Relaxed point defects in ZrAl4C4 (P-3m1)

Each is one defect in a periodic cell, named by the atoms that it adds and removes. Nearby atoms may have rearranged, and its site needn't be the most stable one. Unless it was free, the lattice is the bulk crystal's, which may come from another functional.

F in place of one C atom (Al56C55FZr14), relaxed in PBEsol:
126
Lattice="-8.334 -2.887 0 1.6668 8.6609 0 5.0004 14.4349 -21.9339" pbc="T T T"
Zr 0 13.469 -20.6
Zr 3.337 13.472 -20.6
Zr -1.666 16.358 -20.605
Zr 1.666 16.36 -20.6
Zr 5.001 16.359 -20.605
Zr 0.001 19.245 -20.618
Zr 3.335 19.245 -20.605
C -1.668 12.51 -19.208
C 1.665 12.51 -19.207
C -0.002 15.399 -19.207
C 3.334 15.398 -19.207
C -1.667 18.285 -19.208
C 1.666 18.284 -19.208
C 5 18.285 -19.209
Al -3.331 11.548 -18.342
Al -0.003 11.544 -18.344
Al -1.669 14.434 -18.342
Al 1.665 14.436 -18.343
Al -0.001 17.325 -18.342
Al 3.334 17.322 -18.342
Al 5.002 20.209 -18.343
C -3.334 11.55 -16.395
C 0.001 11.544 -16.396
C 3.336 11.552 -16.396
C -1.669 14.435 -16.395
C 1.662 14.436 -16.396
C 0 17.323 -16.391
C 3.335 17.322 -16.395
Al -3.331 9.627 -16.124
Al 0.001 9.62 -16.125
Al -1.665 12.509 -16.121
Al 1.666 12.51 -16.129
Al -0.005 15.399 -16.125
Al 3.331 15.396 -16.122
Al 5 18.287 -16.12
Al -1.667 8.661 -14.266
Al -3.334 11.549 -14.271
Al 0.007 11.542 -14.28
Al 3.335 11.558 -14.279
Al -1.668 14.435 -14.271
Al 1.658 14.432 -14.28
Al 3.334 17.322 -14.271
C -5 6.743 -13.913
C -3.332 9.628 -13.89
C 0.002 9.62 -13.891
C -1.662 12.507 -13.913
C 1.666 12.511 -13.9
C -0.005 15.397 -13.89
C 3.328 15.395 -13.913
Al -1.662 6.743 -11.988
Al -4.997 6.797 -12.021
Al -3.33 9.616 -11.988
Al -0.008 9.624 -11.988
Al -1.616 12.477 -12.021
Al 1.667 12.51 -11.997
Al 3.279 15.37 -12.022
C -4.997 8.669 -10.96
C -1.667 8.661 -10.953
C 0.004 11.541 -10.96
C 1.658 14.434 -10.959
C -3.348 5.766 -10.948
C 1.681 8.652 -10.948
C -3.333 11.564 -10.948
Al -5.001 4.811 -10.225
Al -3.337 7.705 -9.977
Al -0.004 7.693 -9.977
Al -1.66 10.585 -9.977
Al 1.679 10.591 -9.983
Al -0.002 13.46 -9.983
Al 3.324 13.48 -9.983
F -5.002 4.811 -8.326
C -1.684 4.784 -8.055
C 1.7 10.583 -8.055
C 3.319 13.502 -8.055
C -3.349 7.699 -8.05
C 0.009 7.685 -8.049
C -1.659 10.6 -8.049
Al -1.666 8.661 -7.654
Al -5.001 2.703 -7.56
Al -0.019 5.768 -7.649
Al -3.172 5.866 -7.56
Al -4.995 8.68 -7.649
Al 1.509 8.753 -7.561
Al 0.014 11.533 -7.649
Al -6.699 1.932 -5.736
Al -1.657 4.779 -5.736
Al -3.342 7.729 -5.742
Al -0.021 7.676 -5.744
Al -1.636 10.578 -5.743
Al 1.69 10.609 -5.736
C -4.997 2.892 -5.57
C -3.339 5.773 -5.57
C 1.671 8.655 -5.57
C -1.653 2.873 -5.532
C -0.018 5.769 -5.532
C -4.995 8.679 -5.532
C -1.666 8.661 -5.538
Al -5 4.811 -5.273
Al -6.667 0.002 -3.569
Al -4.998 2.803 -3.562
Al -1.664 2.885 -3.569
Al -3.262 5.817 -3.563
Al -0.002 5.773 -3.569
Al -1.666 8.661 -3.571
Al 1.594 8.701 -3.562
C -5 4.811 -2.949
C -6.67 1.918 -2.763
C -3.329 1.917 -2.763
C -0.003 1.929 -2.763
C -1.66 4.811 -2.763
C -3.329 7.704 -2.763
C -0.007 7.698 -2.762
Zr -5 0.955 -1.308
Zr -1.674 0.967 -1.308
Zr -6.675 3.845 -1.329
Zr -3.326 3.846 -1.329
Zr 0 3.85 -1.323
Zr -5.001 6.746 -1.329
Zr -1.66 6.741 -1.308
C -6.667 -0.008 -0.015
C -3.334 0 -0.004
C -5.002 2.892 -0.023
C -1.674 2.891 -0.015
C -6.662 5.772 -0.023
C -3.338 5.77 -0.022
C 0.007 5.778 -0.015
